Relaxed surfaces of MgZn2N2 (P-3m1)

Miller indices refer to the conventional cell with roughly a = 3.3 Å, c = 5.4 Å. A slab's termination, or an adsorbate's site, needn't be the most stable one. Unless it was free, the lattice is the bulk crystal's, which may come from another functional.

A (0001) slab (3 Mg, 6 N and 6 Zn atoms), relaxed in PBEsol:
15
Lattice="3.3059 0 0 -1.653 2.863 0 0 0 29.7168" pbc="T T F"
Zn 1.653 0.954 7.222
N 0 1.909 7.776
Mg 0 0 9.148
N 1.653 0.954 10.491
Zn 0 1.909 11.139
Zn 1.653 0.954 12.871
N 0 1.909 13.522
Mg 0 0 14.858
N 1.653 0.954 16.195
Zn 0 1.909 16.846
Zn 1.653 0.954 18.578
N 0 1.909 19.226
Mg 0 0 20.568
N 1.653 0.954 21.941
Zn 0 1.909 22.495

A (01-12) slab (12 Mg, 24 N and 24 Zn atoms), relaxed in PBEsol:
60
Lattice="6.6119 0 0 3.3059 8.0859 0 0 0 25.8972" pbc="T T F"
Zn 1.674 2.581 6.93
Zn 4.944 2.584 6.926
N 3.282 6.721 7.088
Zn 4.942 6.07 7.271
Zn 8.236 6.072 7.302
N 3.31 2.228 7.517
N 6.615 2.43 7.478
N 6.582 6.006 8.134
Mg 6.605 0.417 8.191
Mg 3.305 0.275 8.329
Zn 6.618 3.726 9.036
Zn 3.315 3.444 9.159
N 1.652 0.207 9.603
N 4.962 0.208 9.604
Mg 5.112 6.005 10.03
Mg 8.173 6 10.102
N 1.668 3.877 10.207
N 4.956 3.882 10.211
Zn 3.31 8.037 10.688
Zn 3.312 0.095 10.822
Zn 1.599 1.97 10.874
Zn 5.014 1.974 10.894
N 3.283 6.258 11.571
N 6.62 6.289 11.592
Mg 3.297 3.976 11.951
Mg 6.611 3.971 12.018
N 3.302 1.763 12.202
N 6.614 1.789 12.219
Zn 4.944 6.041 12.645
Zn 8.264 6.047 12.739
Zn 9.904 8.074 13.114
Zn 6.613 8.079 13.209
N 8.249 4.245 13.634
N 4.949 4.271 13.652
Mg 1.64 2.063 13.835
Mg 4.954 2.059 13.902
N 4.937 7.832 14.262
N 8.274 7.862 14.282
Zn 3.237 4.06 14.959
Zn 6.651 4.065 14.979
Zn 4.939 5.94 15.031
Zn 8.246 6.083 15.165
N 3.295 2.153 15.642
N 6.583 2.158 15.647
Mg 0.078 0.034 15.752
Mg 3.139 0.029 15.823
N 3.289 5.827 16.249
N 6.599 5.827 16.25
Zn 4.936 2.591 16.695
Zn 1.633 2.308 16.818
Mg 4.946 5.759 17.524
N 1.668 0.029 17.72
Mg 8.257 5.617 17.662
N 4.941 3.806 18.336
N 1.636 3.604 18.375
Zn 3.321 8.049 18.551
Zn 6.615 8.05 18.583
N 8.275 7.399 18.765
Zn 3.306 3.451 18.927
Zn 6.577 3.454 18.924

A (10-12) slab (6 Mg, 12 N and 12 Zn atoms), relaxed in PBEsol:
30
Lattice="3.3059 0 0 0 8.0859 0 0 0 24.9743" pbc="T T F"
Zn 0 1.442 7.221
N 1.653 2.523 7.239
Mg 0 3.984 7.273
N 1.653 5.629 7.58
Zn 0 6.703 7.617
N 0 0.289 8.913
Mg 1.653 2.036 9.343
Zn 1.653 4.747 9.378
Zn 1.653 7.409 9.476
N 0 3.686 9.813
N 1.653 6.449 11.211
Zn 0 5.221 11.341
Zn 0 2.632 11.519
Mg 0 7.989 11.603
N 1.653 1.512 11.693
N 0 4.499 13.282
Mg 1.653 6.108 13.371
Zn 1.653 3.378 13.455
Zn 1.653 0.79 13.634
N 0 7.648 13.764
N 1.653 2.324 15.161
Zn 0 6.687 15.498
Zn 0 1.264 15.596
Mg 0 3.975 15.631
N 1.653 5.721 16.061
N 0 0.381 17.394
Zn 1.653 7.393 17.357
Mg 1.653 2.027 17.701
N 0 3.488 17.736
Zn 1.653 4.568 17.754
